Relaxed structures: Pm-3m LaB6(111) on Pm-3m ScAl3(111)

1 cell of LaB6(111) on 1 of ScAl3(111), with [01-1] along [10-1]; the film is strained by −1.7% and −1.7% in the plane and +1.1% along its normal. The learned potential PET-MAD placed the film on the substrate, for up to three pairs of terminations. DFT then relaxed up to 6 Å on each side of the interface, with the rest of the substrate held and the rest of the film rigid, and the same atoms of each slab alone.

The interface (15 Al, 30 B, 5 La and 5 Sc atoms), relaxed in r2SCAN+rVV10:
55
Lattice="5.7692 0 0 -2.8846 4.9963 0 0 0 35.84" pbc="T T F"
Al 1.458 0.847 6.978
Al 4.307 0.847 6.979
Al 2.882 3.308 6.979
Sc -0.005 3.335 7.064
Al 2.882 0.013 9.378
Sc 5.766 0.001 9.442
Al 1.451 2.494 9.38
Al 4.314 2.494 9.38
Al 0 1.665 11.759
Sc 2.885 1.665 11.759
Al -1.442 4.164 11.759
Al 1.442 4.164 11.759
Sc 0.005 3.327 14.062
Al 1.417 0.812 14.155
Al 4.362 0.812 14.154
Al 2.89 3.362 14.155
Al -1.397 2.499 16.41
Al 1.427 2.506 16.408
Al 0.021 4.955 16.41
Sc -2.866 4.984 16.931
B 0.018 2.295 18.244
B -0.877 3.837 18.239
B 0.906 3.83 18.244
La 2.898 1.656 19.069
B 0.014 1.027 19.347
B -1.974 4.47 19.347
B 2.002 4.467 19.347
B 0.884 0.495 20.788
B 4.909 0.493 20.785
B 2.901 3.981 20.789
La 0.014 3.322 21.247
B 3.772 1.147 21.799
B 2.02 1.153 21.8
B 2.902 2.668 21.8
B 2.893 0.644 23.234
B 2.031 2.166 23.234
B 3.78 2.152 23.234
La -2.869 4.986 23.733
B -0.835 2.805 24.215
B 0.886 2.842 24.212
B -0.002 4.313 24.214
B 0.019 2.316 25.666
B -0.856 3.818 25.665
B 0.883 3.825 25.667
La 2.905 1.655 26.128
B 0.019 0.983 26.659
B -2.009 4.486 26.658
B 2.037 4.49 26.661
B 0.871 0.481 28.138
B 4.938 0.481 28.143
B 2.901 4.002 28.139
La 0.016 3.314 28.49
B 2.103 1.19 28.91
B 3.705 1.195 28.913
B 2.903 2.582 28.916

The strained slab of Pm-3m LaB6(111) alone (30 B and 5 La atoms), relaxed in r2SCAN+rVV10:
35
Lattice="5.7692 0 0 -2.8846 4.9963 0 0 0 24" pbc="T T F"
B -0.004 2.4 6.767
B -0.806 3.793 6.769
B 0.802 3.791 6.768
La 2.884 1.661 7.235
B -0.005 0.995 7.588
B -2.023 4.496 7.591
B 2.018 4.494 7.589
B 0.867 0.502 9.052
B 4.894 0.498 9.052
B 2.884 3.987 9.052
La -0.002 3.328 9.604
B 2.005 1.161 10.062
B 3.756 1.154 10.062
B 2.886 2.673 10.063
B 2.877 0.652 11.502
B 2.016 2.172 11.502
B 3.762 2.158 11.502
La 2.885 4.992 12.014
B -0.85 2.811 12.496
B 0.871 2.848 12.493
B -0.017 4.319 12.495
B 0.004 2.321 13.947
B -0.871 3.824 13.947
B 0.868 3.831 13.948
La 2.89 1.661 14.409
B 0.004 0.989 14.94
B -2.024 4.492 14.939
B 2.022 4.496 14.942
B 0.856 0.487 16.419
B 4.922 0.487 16.425
B 2.886 4.008 16.42
La 0.001 3.32 16.771
B 2.088 1.196 17.191
B 3.69 1.201 17.194
B 2.888 2.587 17.197
